Relaxed surfaces of CsAl3Ge3O11 (P21)

Miller indices refer to the conventional cell with roughly a = 5.3 Å, b = 9.4 Å, c = 11.3 Å, beta = 101.0°. A slab's termination, or an adsorbate's site, needn't be the most stable one. Unless it was free, the lattice is the bulk crystal's, which may come from another functional.

A (13-2) slab (30 Al, 10 Cs, 30 Ge and 110 O atoms), relaxed in r2SCAN with the first 60 atoms held:
180
Lattice="14.0856 0 0 -4.2919 15.9681 0 0 0 29.3226" pbc="T T F"
Ge 1.957 15.305 12.39
Al 11.068 7.369 12.469
O 7.06 15.267 12.887
O 9.744 6.368 13.043
O 2.115 7.311 12.957
O 0.583 14.35 12.955
O 4.918 6.67 13.168
O 9.843 14.571 13.196
O 2.563 3.467 13.331
Cs 5.709 3.615 13.424
O 12.694 3.629 13.446
O 7.429 11.532 13.382
O 3.628 11.557 13.406
Cs 10.614 11.581 13.412
O 8.893 3.66 13.461
O -0.326 11.72 13.519
O 6.526 0.559 13.623
O 11.349 8.576 13.703
O 1.709 0.797 13.847
O 0.062 7.92 13.931
O 6.532 8.867 13.851
O 4.997 15.848 13.945
Ge -3.926 15.807 14.357
Al 11.178 0.107 14.502
O 12.996 0.805 14.541
Ge 5.217 7.841 14.459
Al 1.99 2.368 14.563
Al 1.88 8.194 14.575
O 3.769 8.795 14.599
Ge 6.81 10.443 14.582
Ge 7.841 0.335 14.795
O 10.943 1.929 14.784
Al 12.842 2.626 14.809
Ge -1.393 8.422 14.778
O 1.706 9.987 14.786
Al 3.481 10.615 14.813
Ge 9.513 2.902 14.893
Al 0.247 10.934 14.972
O 0.531 2.864 15.39
O 8.14 1.947 15.458
O -1.077 9.933 15.546
O 5.38 10.876 15.46
O 3.314 2.167 15.7
O 8.183 10.235 15.671
O 5.828 7.032 15.834
O 1.873 7.194 15.949
Cs 8.974 7.18 15.928
O -3.392 15.097 15.885
Cs -0.207 15.146 15.915
O 6.893 15.122 15.909
O -1.928 7.225 15.964
O 2.939 15.285 16.023
O 9.79 4.124 16.126
O 0.528 12.141 16.206
O 12.554 3.445 16.448
O 4.974 4.362 16.35
O 3.327 11.485 16.434
O 9.797 12.432 16.354
Ge 3.63 3.404 16.86
Ge 8.482 11.406 16.963
Cs 3.798 4.107 8.092
O 3.544 6.906 8.267
O 4.898 1.064 8.44
O 0.745 4.747 8.423
O 2.254 12.374 8.426
O -1.851 12.452 8.453
O -0.955 8.641 8.732
O -0.129 1.862 8.814
O 5.053 9.398 8.832
O 7.861 0.871 8.955
O 9.119 4.284 9.02
Cs -1.652 15.361 9.059
Cs 8.277 7.32 9.201
Ge 3.724 8.288 9.162
Ge 0.449 3.462 9.418
O 2.275 9.39 9.359
Ge 6.231 1.233 9.488
O 11.032 1.872 9.492
Al 0.57 9.074 9.523
O 0.366 10.833 9.774
Al 2.125 11.392 9.841
Ge -1.225 11.709 9.808
Al 9.25 0.984 9.979
Ge 12.711 1.596 10.031
O 6.294 2.967 9.955
Al 10.305 3.457 9.974
Al 5.214 10.596 10.011
Al 7.841 3.702 10.121
Ge -1.782 8.744 10.26
O 3.849 11.488 10.508
O 1.747 3.078 10.597
O 13.044 3.372 10.603
O -2.159 10.414 10.643
O 6.707 10.959 10.708
O 9 2.517 10.832
O 10.904 7.902 10.802
O 5.414 15.605 10.82
O 5.838 0.206 10.947
O 13.121 0.232 10.941
O 4.086 8.096 10.937
O -0.076 8.256 11.052
O -0.968 12.923 11.09
O 7.894 5.007 11.339
O 3.292 5.314 11.342
O 8.258 13.269 11.333
O 10.853 4.449 11.364
O 1.802 12.308 11.45
Ge 6.971 12.26 11.833
Ge 2 4.227 11.896
O 0.52 5.228 11.966
Al 3.626 12.524 12.027
Al 8.526 14.853 12.036
Al 12.707 4.573 12.053
Ge 3.576 6.882 12.058
O 5.454 13.103 12.096
Ge 9.343 4.88 12.29
Ge 0.298 12.74 12.278
O 3.419 14.329 12.327
O -1.544 6.37 12.362
Al 0.199 7.001 12.379
Al 5.322 14.909 12.364
Al 0.352 3.685 16.957
O 2.166 4.394 16.987
Al 5.246 5.905 16.995
Al 5.197 11.865 16.98
O 7.036 12.44 16.955
Ge 10.182 13.969 17.069
Ge 11.109 3.903 17.299
O 0.102 5.499 17.292
Al 1.923 6.153 17.281
Ge 1.862 12.043 17.271
Al 6.749 14.264 17.337
Ge -1.322 6.504 17.447
O 4.995 13.612 17.424
Al 3.507 14.599 17.555
O 3.801 6.486 17.782
O 11.394 5.516 17.965
O 8.694 14.302 17.952
O 2.213 13.519 18.074
O -2.54 13.709 18.098
O 6.537 5.818 18.25
O 0.379 2.599 18.254
O 1.262 10.805 18.392
O 5.466 10.793 18.397
O 4.027 2.796 18.453
O 10.59 2.752 18.459
O -0.889 7.766 18.587
O 8.517 10.737 18.554
O 3.169 0.101 18.748
Cs -1.776 10.81 18.684
O 6.811 15.542 18.812
O 3.806 15.748 18.826
O 7.339 8.396 19.033
Cs 7.149 2.633 19.066
O 1.754 6.884 19.056
Al 8.589 15.586 19.147
Ge 6.304 7.107 19.33
Al 3.456 7.321 19.263
Al 7 10.147 19.259
Al 10.98 1.393 19.444
O 3.469 9.075 19.387
Ge -2.16 14.834 19.463
O -3.762 15.744 19.513
Al 0.468 1.657 19.63
Ge 3.505 1.616 19.707
Ge 2.009 10.094 19.785
O 12.72 1.244 19.869
Ge 0.249 7.433 19.963
Al 4.595 10.471 19.968
O 4.9 7.034 20.283
Ge 4.814 15.419 20.28
O 1.96 1.943 20.473
O 0.78 9.101 20.491
O 3.101 11.239 20.537
O 9.717 1.106 20.576
O 4.892 1.375 20.655
O 6.108 10.233 20.739
O -1.605 13.914 20.735
Cs 1.178 14.526 21.127
O -0.298 6.449 21.171

A (011) slab (12 Al, 4 Cs, 12 Ge and 44 O atoms), relaxed in r2SCAN with the first 38 atoms held:
72
Lattice="5.4436 0 0 2.44 14.5344 0 0 0 32.2272" pbc="T T F"
Cs 1.355 5.781 12.542
O 5.294 13.116 12.499
O 2.775 8.61 12.714
Ge 3.85 2.593 13.099
Ge 7.038 9.884 13.079
O 5.498 9.037 13.274
O 1.305 0.687 13.458
O 4.029 1.02 13.82
Al 5.352 14.075 13.901
O 3.381 3.915 14.072
O 2.062 10.569 14.572
Al 0.123 0.288 14.835
O 6.839 13.434 14.86
O 4.128 13.737 15.242
O 5.404 5.499 15.306
Al 3.878 4.685 15.561
Al 7.009 11.871 15.627
O 2.693 5.939 15.888
O 5.593 1.37 16.146
Cs 4.089 8.693 16.088
O 5.483 11.456 16.373
Ge 1.16 5.505 16.549
Ge 4.284 12.672 16.631
O 4.048 3.616 16.936
O 2.751 11.937 16.921
O 1.315 3.93 17.31
Al 5.535 2.548 17.369
O 6.045 6.746 17.678
O 4.842 13.526 18.075
Al 2.881 3.311 18.29
O 1.699 1.881 18.402
O 4.418 2.168 18.801
O 2.669 8.287 18.893
Ge 1.869 0.297 19.085
Ge 6.578 7.47 19.162
O 5.39 8.749 19.425
O 2.854 4.375 19.616
Cs 6.798 11.574 19.659
O 2.594 14.213 8.154
O 5.408 14.122 8.278
Al 6.792 13.063 8.626
O 1.975 11.4 8.673
Cs 4.144 2.244 9.006
Ge 3.95 14.091 9.2
O 4.024 12.632 10.15
O 1.191 0.947 10.321
Al 2.621 11.472 10.351
O 6.763 12.899 10.385
O 4.767 7.516 10.989
O 4.124 10.543 11.179
Al 5.409 12.012 11.226
O 6.853 10.83 11.605
O 2.649 2.572 11.812
Ge 4.336 8.872 11.882
Ge 1.201 1.583 11.958
O 5.333 2.77 12.109
O 2.761 14.401 19.794
Ge 4.587 1.117 20.19
Ge 3.827 8.518 20.277
O 3.051 0.292 20.386
O 1.261 6.405 20.541
Al 2.792 5.335 21.008
O 4.025 6.787 20.989
O 3.35 9.734 21.29
O 5.027 1.908 21.645
Al 5.409 5.746 21.554
O 4.176 4.609 22.024
O 1.451 5.008 22.37
Al 4.341 2.996 22.774
O 2.764 2.62 23.415
Ge 1.566 3.793 23.723
O 5.445 3.248 24.12

A (031) slab (24 Al, 8 Cs, 24 Ge and 88 O atoms), relaxed in r2SCAN with the first 55 atoms held:
144
Lattice="5.4436 0 0 1.8763 35.0376 0 0 0 28.098" pbc="T T F"
O 4.278 28.978 11.849
Al 3.878 0.164 11.864
Al 4.005 17.582 11.892
O 5.404 1.012 11.962
O 1.125 19.443 12.298
O 2.479 16.9 12.405
Al 5.003 20.6 12.367
O 5.294 9.112 12.492
Cs 6.234 26.551 12.503
Al 1.968 32.514 12.649
O 2.693 1.177 12.673
O 5.924 33.667 12.687
Ge 1.16 0.512 13.101
O 5.191 17.117 13.101
Ge 1.28 17.906 13.135
O 2.818 24.225 13.143
O 3.191 33.801 13.156
Ge 3.575 12.125 13.334
Ge 3.745 29.761 13.302
O 3.575 31.486 13.321
O 2.062 5.943 13.35
O 5.109 12.98 13.42
O 2.211 29.066 13.809
O 6.294 31.586 13.803
Al 4.757 32.838 13.8
Cs 4.089 3.612 13.974
O 5.03 21.057 14.004
O 2.386 13.186 14.094
Al 5.352 9.419 14.162
O 3.745 10.646 14.222
O 4.934 29.229 14.494
O 0.602 1.188 14.637
O 1.026 10.803 14.689
Ge 0.846 12.534 14.669
Ge 6.474 30.083 14.66
Al 1.565 6.703 14.844
O 1.396 8.444 14.778
O 1.838 18.1 14.801
Al 3.315 24.324 14.816
O 4.841 25.171 14.914
O 4.128 8.565 15.25
Al 2.563 9.722 15.319
O 5.483 6.022 15.357
O 4.73 33.271 15.444
Cs 3.794 15.673 15.455
Al 4.971 21.636 15.601
O 3.484 22.789 15.639
O 2.129 25.336 15.625
O 2.751 6.238 16.053
Ge 4.284 7.028 16.087
O 5.821 13.347 16.095
O 6.195 22.923 16.108
Ge 6.04 24.672 16.053
Ge 1.305 18.883 16.254
O 1.135 20.608 16.273
Cs 1.212 20.595 7.072
O 3.849 0.771 7.455
O 4.274 18.927 7.583
Cs 1.168 2.533 8.415
O 4.957 5.04 8.644
O 1.937 31.117 8.63
O 5.591 22.667 8.652
O 4.677 33.075 8.728
Ge 5.709 34.689 8.669
O 7.165 33.576 8.946
Al 2.051 29.471 9.038
O 3.004 12.019 9.109
Ge 3.737 18.662 9.125
O 3.555 28.727 9.094
Al 3.124 32.446 9.408
Al 6.102 32.171 9.534
O 2.452 19.691 9.67
O 6.226 28.71 9.842
Ge 4.481 5.582 10.132
O 4.391 9.798 10.076
Ge 4.295 11.561 10.137
O 4.683 31.144 10.073
O 3.297 0.089 10.247
O 4.268 17.386 10.15
Ge 4.688 29.394 10.217
O 4.388 7.448 10.342
O 1.67 9.782 10.279
Al 1.809 11.54 10.293
Ge 5.998 22.981 10.252
Al 3.032 8.601 10.403
O 5.765 12.358 10.351
O 2.075 23.887 10.489
O 2.915 4.999 10.76
O 1.707 7.503 10.924
Al 5.716 8.679 10.908
O 2.017 32.083 10.91
O 6.218 21.477 11.221
O 4.874 24.036 11.187
Al 2.338 20.345 11.326
O 5.562 5.214 11.506
O 3.134 11.829 11.616
Ge 1.721 5.855 11.689
O 3.482 21.7 11.724
Ge 3.289 23.449 11.669
O 3.812 19.343 11.958
Ge 1.195 1.201 16.303
O 2.805 1.873 16.311
O 6.64 30.046 16.362
O 5.171 18.256 16.709
Al 2.312 21.938 16.664
O 3.828 20.775 16.817
O 2.588 10.272 16.932
O 5.463 2.219 17.098
Al 4.7 33.535 17.109
O 3.222 34.768 17.281
O 3.292 32.341 17.352
O 2.472 18.425 17.486
O 4.977 7.385 17.649
Ge 3.897 1.598 17.728
Ge 4.056 19.24 17.711
Al 0.742 13.25 17.798
O 5.891 25.02 17.805
O 6.04 32.494 17.759
O 5.982 34.847 17.768
Al 6.123 30.758 17.921
O 2.266 14.057 18.024
Al 1.983 33.608 18.047
Cs 3.326 27.69 18.173
O 2.178 22.637 18.332
O 0.76 11.64 18.522
Al 2.148 10.25 18.576
O 4.981 14.164 18.675
Ge 1.76 24.258 18.733
O 4.667 30.367 18.819
Ge 3.275 31.41 18.89
O 1.984 30.254 18.958
O 3.455 2.47 19.094
Al 4.881 10.606 19.063
Ge 3.466 13.5 19.109
Ge 4.879 7.916 19.297
O 0.702 9.345 19.282
O 3.645 9.325 19.259
O 3.47 11.717 19.255
O 4.434 19.433 19.337
Cs 0.786 4.073 19.558
O 2.742 32.96 19.611
O 2.496 25.195 19.859
Cs 1.627 20.068 20.259
O 4.959 6.805 20.507

A (13-1) slab (24 Al, 8 Cs, 24 Ge and 88 O atoms), relaxed in r2SCAN with the first 62 atoms held:
144
Lattice="11.6649 0 0 4.2051 18.2541 0 0 0 27.6146" pbc="T T F"
Ge 5.877 10.901 11.742
Al 3.671 1.799 11.799
O 5.354 1.366 12
Al 8.36 8.777 11.995
O 7.525 10.438 12.016
Al 10.313 17.971 12.033
O 10.374 1.819 12.123
Cs 1.76 5.68 12.149
O 4.774 9.584 12.145
O 12.572 10.888 12.143
O 2.626 0.454 12.226
Cs 3.847 14.822 12.157
O 7.672 0.895 12.342
Al 6.802 2.533 12.287
O 9.824 10.026 12.294
Al 9.067 11.711 12.317
Ge 11.509 9.574 12.499
Ge 9.337 0.454 12.588
Ge 9.993 3.433 12.706
Al 12.199 12.499 12.713
O 4.613 6.832 12.828
O 6.779 15.894 12.786
O 3.298 3.091 12.916
O 5.496 12.207 12.856
O 8.345 3.425 13.245
O 10.516 12.538 13.189
O 8.355 7.948 13.478
O 10.318 17.092 13.488
O 6.046 3.386 13.74
O 8.198 12.473 13.767
O 11.096 3.735 14.051
O 13.244 12.793 14.094
O 14.06 18.209 14.136
Ge 4.361 3.432 14.235
O 11.894 9.151 14.172
Ge 6.533 12.478 14.272
Al 5.072 6.346 14.443
Ge 7.279 15.448 14.386
O 6.756 5.913 14.644
Al 9.762 13.325 14.639
Al 7.51 4.264 14.677
O 8.926 14.985 14.66
Cs 1.044 1.115 14.801
O 11.776 6.366 14.767
Cs 3.161 10.227 14.793
O 6.175 14.131 14.789
O 13.974 15.435 14.787
O 4.027 5.001 14.87
Al 8.204 7.08 14.931
O 11.226 14.573 14.938
O 9.074 5.443 14.986
Al 10.469 16.258 14.961
Ge 12.911 14.121 15.143
Ge 10.739 5.002 15.232
O 3.976 2.187 15.43
Ge 11.395 7.981 15.351
Al 13.601 17.046 15.357
O 6.015 11.379 15.472
O 6.898 16.754 15.5
O 4.7 7.638 15.561
O 11.918 17.085 15.833
O 9.747 7.972 15.889
O 5.994 3.552 8.38
O 7.997 12.518 8.419
Cs 11.807 0.802 8.545
O 5.671 14.285 8.608
O 8.328 16.149 8.688
O 9.081 0.127 8.888
O 10.825 3.318 8.935
Ge 4.675 6.44 8.894
O 12.269 12.743 8.878
O 9.242 8.012 9.018
O 6.52 6.164 9.258
Cs 13.742 10.398 9.336
Ge 6.538 12.919 9.273
Al 6.848 15.472 9.27
Al 7.138 4.467 9.367
O 12.994 15.518 9.476
O 8.698 5.198 9.578
O 11.384 6.18 9.609
Al 9.041 13.326 9.643
Ge 4.864 3.446 9.708
O 10.307 14.629 9.743
Ge 10.459 4.716 9.756
Al 9.625 16.287 9.808
O 4.083 5.003 9.882
Al 8.02 7.029 9.868
Ge 12.085 14.06 9.912
Ge 12.804 17.193 9.959
O 3.692 2.267 10.104
Al 10.6 7.633 10.148
O 4.235 7.711 10.131
O 5.616 11.657 10.144
O 6.064 16.681 10.285
O 7.507 14.107 10.352
O 11.033 17.278 10.432
O 6.481 3.574 10.843
O 9.479 12.184 10.766
O 6.875 8.042 11.054
O 9.218 7.388 11.231
O 11.791 8.439 11.188
O 8.824 17.039 11.237
O 13.721 17.326 11.527
O 10.482 4.609 11.569
Ge 5.176 7.916 11.588
O 12.542 13.768 11.573
Ge 7.104 17.134 11.59
O 7.779 3.429 16.213
O 9.918 12.517 16.183
O 7.49 7.818 16.527
O 9.607 16.917 16.55
O 10.654 4.371 16.848
O 12.399 8.174 16.753
O 12.73 13.486 16.836
O 14.543 17.39 16.83
Ge 4.524 1.809 17.024
Ge 5.698 7.933 17.005
Al 6.629 10.927 17.046
Ge 7.831 16.995 17.046
O 6.268 1.268 17.056
O 8.361 10.413 17.063
Al 11.01 17.861 17.116
Al 8.906 8.777 17.195
O 12.086 10.764 17.156
Ge 11.43 12.356 17.283
Al 9.272 3.426 17.39
O 3.491 0.497 17.494
O 10.155 1.848 17.489
O 5.599 9.621 17.498
Ge 9.517 0.32 17.737
Al 6.767 3.009 17.679
Al 8.854 12.055 17.656
O 7.171 12.421 17.833
O 5.021 3.235 17.891
Cs 5.107 14.404 18.03
Ge 11.847 9.23 18.132
O 5.385 6.802 18.227
O 7.362 15.98 18.263
O 10.149 8.881 18.396
O 12.239 18.06 18.398
O 10.299 12.437 18.615
O 8.122 3.294 18.681
Cs 2.679 6.531 18.841
O 12.929 9.01 19.396

A (120) slab (18 Al, 6 Cs, 18 Ge and 66 O atoms), relaxed in r2SCAN with the first 48 atoms held:
108
Lattice="11.5326 0 0 -2.3034 14.0508 0 0 0 28.8015" pbc="T T F"
O 4.001 11.75 12.257
Al 2.658 13.018 12.258
O 0.233 4.588 12.358
Al 0.731 6.271 12.428
O 1.168 1.881 12.53
O 3.241 9.082 12.688
Cs 8.952 9.067 12.663
O 7.577 2.17 12.785
Ge 5.632 11.873 12.898
O 6.141 13.518 13.038
Al 3.667 5.163 13.123
O 2.353 6.412 13.068
Ge -0.348 12.399 13.448
O 7.211 6.061 13.534
O -0.367 7.067 13.533
O 1.251 13.084 13.465
O 5.724 0.023 13.617
Al 7.347 0.677 13.662
Al 3.116 7.911 13.913
O 4.523 6.707 14.025
O -1.437 13.665 14.032
Ge 1.422 1.286 14.139
O -0.651 10.948 14.296
O 3.684 4.035 14.394
Cs 9.506 4.063 14.406
O 5.758 11.243 14.545
Ge 6.122 6.825 14.7
O 6.614 8.531 14.734
O 3.008 1.371 14.833
Al 4.41 0.152 14.86
Ge 0.142 7.447 15.139
O 0.312 2.092 15.24
O 1.773 8.099 15.167
O 7.844 0.994 15.317
O 3.918 9.04 15.388
Ge 5.504 9.738 15.37
O 5.153 1.728 15.731
Al 3.81 2.996 15.733
O -0.919 8.617 15.832
Al -0.421 10.3 15.903
O 0.016 5.91 16.005
Cs 7.8 13.096 16.137
O 2.09 13.111 16.162
O 6.426 6.2 16.259
Ge 6.784 1.851 16.372
O 7.293 3.496 16.512
O 1.201 10.441 16.542
Al 2.515 9.192 16.598
O 1.928 1.289 7.896
O 4.706 0.376 8.31
Ge 3.017 0.151 8.642
Al 2.306 2.562 9.116
O 3.511 3.799 9.128
Cs 9.763 4.417 9.129
O 0.154 12.555 9.06
Al 4.981 1.111 9.935
O 8.322 2.028 9.948
O 0.888 3.077 10.013
O 3.149 1.25 10.136
O 2.764 9.376 10.071
O -0.039 9.87 10.203
Ge 1.252 8.722 10.466
Ge 0.286 11.611 10.524
Cs 7.643 13.614 10.46
O 5.581 2.686 10.574
Al 4.322 3.982 10.631
O 0.702 7.181 10.858
O 7.144 7.251 10.902
O 3.173 13.948 10.956
Ge 7.37 2.72 11.153
O 7.687 4.465 11.262
O 1.816 11.53 11.373
Al 3.226 10.33 11.557
Ge 1.283 3.391 11.673
O -0.842 12.162 11.732
O 2.941 4.001 11.808
O 5.026 5.209 11.762
Ge 6.762 5.894 11.776
O 6.631 11.016 11.842
Ge 0.697 2.239 17.017
O 4.586 4.124 17.039
O -1.379 11.106 17.046
O 2.432 2.937 17.061
Al 6.254 4.726 17.107
O 5.997 10.073 17.072
O 3.331 10.76 17.299
Al 1.831 11.848 17.283
O -0.216 3.707 17.625
Ge 0.261 5.362 17.619
O 0.367 0.867 17.864
O 6.53 1.073 17.982
Al 3.184 4.176 18.094
O 2.019 5.491 18.113
O 2.687 8.197 18.051
Ge 3.656 13.515 18.097
Ge 4.826 10.773 18.183
Cs 8.87 9.068 18.3
O 5.096 12.532 18.31
O -0.07 6.683 18.727
O 6.576 5.042 18.831
O 2.26 12.791 18.764
Al 1.63 7.071 19.036
Ge 5.175 5.595 19.59
O 4.574 9.89 19.633
O 3.889 4.478 19.7
Al 3.711 8.37 19.652
O 5.092 7.249 19.848
O 2.393 7.604 20.465

A (131) slab (30 Al, 10 Cs, 30 Ge and 110 O atoms), relaxed in r2SCAN with the first 100 atoms held:
180
Lattice="13.755 0 0 4.3951 16.2261 0 0 0 31.6279" pbc="T T F"
Al 9.01 14.783 12.425
Cs 8.283 3.847 12.539
Cs 3.627 11.961 12.54
Al 12.023 9.092 12.636
Al 3.007 1.113 12.728
O 4.618 0.342 13.202
Ge 9.106 7.788 13.235
O 13.645 8.411 13.224
O 4.348 5.012 13.347
O 13.323 13.128 13.344
Ge 4.511 15.877 13.307
Ge 12.343 2.305 13.436
O 2.681 8.624 13.431
Al 7.558 10.358 13.439
O 7.42 0.479 13.496
O 12.349 0.539 13.451
O 7.61 8.604 13.504
O 10.413 8.927 13.525
O 1.386 0.809 13.575
O 13.56 5.643 13.782
O 8.985 13.834 13.835
O 3.058 2.448 14.053
O 10.806 2.788 14.139
O 12.059 10.516 14.072
O 14.859 10.85 14.104
Ge 5.924 1.023 14.16
O 5.876 2.75 14.17
Ge 14.914 9.078 14.209
O 6.034 10.836 14.151
O 9.222 6.355 14.264
Ge 13.322 11.681 14.302
O 4.442 14.467 14.268
O 13.606 2.938 14.44
Al 4.352 3.586 14.359
O 8.852 11.053 14.391
Al 1.495 2.235 14.948
Al 10.415 10.295 14.911
Cs 5.164 7.526 15.062
Cs 14.262 15.64 15.062
Al 8.903 12.771 15.158
Al 13.642 4.792 15.25
O 1.498 4.021 15.724
O 10.525 12.09 15.747
Ge 10.751 3.329 15.83
Ge 5.986 11.467 15.758
O 5.808 0.58 15.867
O 14.983 8.691 15.87
O 4.3 4.158 16.018
O 9.229 4.218 15.974
Ge 9.223 5.984 15.958
O 4.49 12.283 16.027
O 13.316 12.303 15.954
O 7.293 12.606 16.048
Al 4.438 14.037 15.962
O 12.021 4.488 16.098
O 10.44 9.322 16.304
O 1.47 1.287 16.358
O 13.693 6.127 16.576
O 8.939 14.195 16.595
O 11.739 14.529 16.627
Ge 2.804 4.702 16.682
O 2.756 6.429 16.692
O 7.686 6.467 16.662
Ge 11.794 12.757 16.731
O 16.669 14.515 16.674
O 10.682 1.919 16.79
O 6.102 10.034 16.786
Ge 10.202 15.36 16.824
Al 14.987 7.265 16.881
O 5.732 14.732 16.914
O 10.486 6.617 16.962
Al 7.295 13.974 17.434
Al 12.13 5.914 17.47
Cs 6.747 3.093 17.585
Cs 15.799 11.205 17.584
Al 1.388 0.224 17.681
Al 10.522 8.471 17.773
O 12.133 7.7 18.247
Ge 16.621 15.146 18.281
O 7.405 15.769 18.27
O 2.688 4.259 18.39
Ge 7.631 7.008 18.352
O 11.863 12.369 18.393
Al 10.678 1.49 18.484
O 14.935 7.837 18.541
O 6.109 7.897 18.496
Ge 6.104 9.663 18.481
O 10.196 15.982 18.477
O 15.125 15.962 18.549
O 13.532 0.059 18.57
O 8.901 8.167 18.621
O 7.32 13.001 18.827
O 12.105 4.966 18.88
O 1.424 1.648 19.118
O 4.224 1.982 19.15
O 10.574 9.806 19.099
O 9.154 1.968 19.196
Ge 13.439 8.381 19.205
O 4.566 10.146 19.184
O 13.391 10.108 19.215
O 0.705 1.97 7.55
Ge 9.439 11.427 8.372
Al 14.096 3.384 8.597
Ge 1.847 1.307 8.684
O 3.42 2.047 8.708
O 14.837 4.94 8.713
O 12.404 10.278 8.694
O 9.658 9.744 9.011
O 12.428 3.399 9.113
O 7.849 11.801 9.077
O 6.038 15.846 9.196
O 11.15 7.453 9.384
Ge 11.272 9.145 9.396
O 10.652 12.332 9.463
Cs 15.953 16.213 9.903
O 1.26 2.516 9.986
Cs 6.705 8.012 10.025
Al 12.136 11.436 9.996
Al 3.027 2.981 10.193
Al 15.136 5.489 10.305
O 11.286 15.518 10.297
Al 10.795 13.824 10.56
Ge 12.238 4.067 10.685
O 2.996 4.733 10.68
O 2.749 9.556 10.731
Ge 7.683 12.39 10.719
O 12.572 12.939 10.743
O 6.174 13.321 10.693
Ge 6.108 15.067 10.776
O 10.769 4.946 10.903
O 5.934 5.082 10.903
Al 10.744 6.676 10.916
O 8.935 13.642 10.943
O 13.562 5.162 11.146
O 11.742 10.014 11.098
O 15.433 13.346 11.114
O 15.127 6.97 11.375
O 3.591 2.14 11.512
O 4.167 7.162 11.554
O 9.218 7.192 11.611
O 4.588 15.428 11.591
O 12.24 2.654 11.745
Ge 4.457 5.398 11.656
Ge 2.73 8.176 11.678
Ge 13.921 13.67 11.728
O 7.608 11.051 11.801
O 11.992 7.382 11.93
O 13.606 15.384 11.892
O 7.367 15.613 11.857
Al 11.912 15.766 11.977
O 10.794 14.436 12.294
Al 13.561 6.625 12.4
Ge 4.281 0.227 19.24
O 11.991 2.214 19.288
Ge 2.715 2.849 19.395
O 7.628 5.684 19.382
Al 11.905 10.985 19.438
O 16.715 13.875 19.427
O 7.356 10.334 19.518
Al 13.557 1.547 19.624
Al 8.984 9.742 19.662
Al 12.053 3.72 20.149
Cs 3.676 7.107 20.065
Al 7.486 12.062 20.217
Cs 12.77 15.256 20.156
Ge 12.903 5.979 20.789
O 12.951 7.697 20.791
O 9.058 11.157 20.825
O 13.563 2.863 20.869
O 14.524 5.407 20.922
O 8.577 15.876 20.868
O 2.598 3.356 21.045
O 11.816 11.59 21.071
O 11.744 4.89 21.444
Al 8.508 14.298 21.503
O 7.308 13.122 21.568
Ge 1.072 3.828 21.84
Ge 10.344 11.924 21.916
O 10.075 13.676 21.857
O 14.715 3.847 23.475

A (021) slab (18 Al, 6 Cs, 18 Ge and 66 O atoms), relaxed in r2SCAN with the first 36 atoms held:
108
Lattice="5.4436 0 0 -0.5637 24.3391 0 0 0 28.7287" pbc="T T F"
Al 3.878 1.517 12.449
O -0.039 2.37 12.444
O 5.109 14.427 12.439
Ge 3.575 13.568 12.458
O 2.693 2.62 13.129
O 2.386 14.713 13.083
O 2.062 7.433 13.224
O 1.838 19.677 13.189
O 4.048 0.093 13.452
O 3.745 12.208 13.519
Ge 1.16 2.013 13.635
Al -0.092 10.982 13.608
Al -0.472 23.283 13.554
Ge 0.846 14.135 13.733
O 1.315 0.283 13.902
O 1.026 12.42 13.963
Cs 4.089 5.195 14.126
Cs 3.794 17.347 14.133
O 1.396 10.089 14.337
O 1.135 22.344 14.346
Ge 1.305 20.63 14.537
Al 1.565 8.369 14.614
Al 2.563 11.423 14.72
Al 2.317 23.744 14.658
O 4.128 10.267 14.792
O 3.854 22.502 14.812
O 0.602 2.869 15.077
O 0.378 15.116 15.05
O -0.229 20.002 15.124
O 0.039 7.755 15.206
Ge 4.284 8.843 15.808
O 2.494 20.247 15.785
Ge 4.034 21.114 15.846
O 2.751 8.054 15.871
O 2.854 0.035 16.236
O 2.59 12.075 16.289
Ge 0.628 23.985 7.923
O 2.741 0.574 8.148
O 2.994 12.994 8.276
Cs 1.446 17.063 8.265
O 4.979 5.949 8.689
O 4.288 17.981 8.795
O 0.1 0.808 8.866
O 0.853 22.607 9.225
Ge 4.288 12.632 9.349
Ge 3.934 0.384 9.408
O 0.321 13.454 9.41
O 4.385 10.875 9.475
Al 1.804 12.62 9.511
Cs 1.308 3.427 9.747
O 1.664 10.878 9.696
O 3.521 22.989 9.765
Al 2.308 21.708 9.86
Al 3.03 9.726 9.977
O 3.738 20.627 10.022
Ge 4.48 6.692 10.072
O 4.385 8.576 10.056
Al 3.923 18.817 10.239
Al -0.438 21.935 10.43
Al 0.264 9.864 10.462
O 1.703 8.708 10.636
O 1.059 20.74 10.647
O 3.431 1.298 10.77
O 2.914 6.196 10.78
O 3.132 13.065 10.776
O 2.362 18.25 10.866
O 0.114 6.5 11.492
Ge 1.715 7.161 11.587
O -0.4 18.596 11.604
Ge 1.183 19.254 11.614
O -0.182 10.515 11.963
O -0.414 22.556 12.011
O 2.42 16.291 16.586
Ge 1.207 3.036 16.728
O 2.801 3.756 16.688
Al 0.841 15.604 16.667
O 0.036 4.151 17.403
O 4.916 9.238 17.42
O -0.348 16.626 17.361
O 4.204 21.337 17.529
Al 2.464 13.138 17.607
O 0.974 14.081 17.582
Al 2.848 0.442 17.872
O 1.36 1.714 17.889
Ge 3.518 16.168 17.942
O 3.713 14.305 18.002
Ge 3.916 3.593 18.102
O 4.124 1.833 18.331
O 0.873 23.651 18.26
O 4.665 11.954 18.519
O 3.61 23.839 18.647
Al 0.117 0.621 18.762
Ge 4.735 10.287 18.752
Al -0.256 13.657 18.806
Al 3.684 22.106 19.018
O 1.96 12.338 19.191
O 3.547 4.577 19.414
O 3.078 16.778 19.45
Ge 2.003 10.743 19.626
O 3.36 9.728 19.754
Cs 0.947 5.674 19.861
O 0.6 9.816 19.889
Ge 0.846 22.864 19.904
O 2.266 21.915 20.031
O -0.472 21.799 20.152
O -0.032 14.345 20.34
O 0.914 0.207 20.378
Cs 0.438 17.394 20.497
